Relaxed point defects in AlAsO4 (P3121)

Each is one defect in a periodic cell, named by the atoms that it adds and removes. Nearby atoms may have rearranged, and its site needn't be the most stable one. Unless it was free, the lattice is the bulk crystal's, which may come from another functional.

One O vacancy (Al12As12O47), relaxed in r2SCAN:
71
Lattice="-10.0736 0 0 5.0368 -8.724 0 -15.1104 8.724 11.2655" pbc="T T T"
Al -1.137 -1.962 0.028
O -2.017 -6.228 0.554
O 3.018 -6.157 0.552
O -4.528 -1.798 0.578
O -9.578 -1.748 0.613
O -4.632 -7.129 1.229
O 0.462 -6.943 1.355
O -7.106 -2.607 1.363
O -2.071 -2.574 1.384
As -6.172 -6.788 1.827
As -1.112 -6.744 1.879
As -8.674 -2.366 1.886
As -3.655 -2.372 1.886
O -9.278 -3.835 2.411
O -4.253 -3.847 2.404
O -11.835 0.495 2.394
O -6.732 0.519 2.437
O -6.17 -5.705 3.102
O -1.24 -5.613 3.108
O -8.745 -1.295 3.174
O -3.759 -1.305 3.174
Al -10.3 -4.332 3.745
Al -5.251 -4.364 3.754
Al -12.829 -0.001 3.757
Al -7.744 0 3.773
O -13.877 1.284 4.314
O -8.768 1.294 4.346
O -6.28 -3.103 4.407
O -11.261 -3.011 4.359
O -11.838 -0.488 5.119
O -6.751 -0.515 5.114
O -14.379 3.831 5.1
O -9.296 3.838 5.1
As -13.796 2.352 5.606
As -8.704 2.369 5.634
As -6.195 -1.992 5.669
As -11.21 -1.947 5.657
O -12.203 2.551 6.081
O -4.611 -1.771 6.165
O -9.656 -1.671 6.205
O -7.136 2.6 6.16
O -12.111 -2.577 6.925
O -14.658 1.76 6.917
O -9.618 1.78 6.917
O -7.099 -2.501 6.984
Al -11.279 1.954 7.434
Al -13.744 -2.374 7.512
Al -16.281 2.012 7.537
Al -8.713 -2.179 7.61
O -11.87 0.443 8.082
O -19.437 4.822 8.051
O -16.986 0.592 8.222
O -14.334 4.978 8.153
O -11.344 3.084 8.772
O -16.289 3.201 8.824
O -13.787 -1.285 8.888
O -8.834 -1.063 8.948
As -20.374 4.267 9.32
As -12.822 -0.014 9.388
As -15.312 4.429 9.393
As -17.958 0.217 9.587
O -13.801 1.241 9.902
O -21.289 5.467 10.015
O -16.323 5.633 9.963
O -19.322 3.584 10.439
O -11.83 -0.444 10.676
O -14.359 3.898 10.671
O -21.885 8.201 10.66
Al -18.718 2.179 11.217
Al -13.736 2.373 11.24
Al -21.278 6.707 11.257
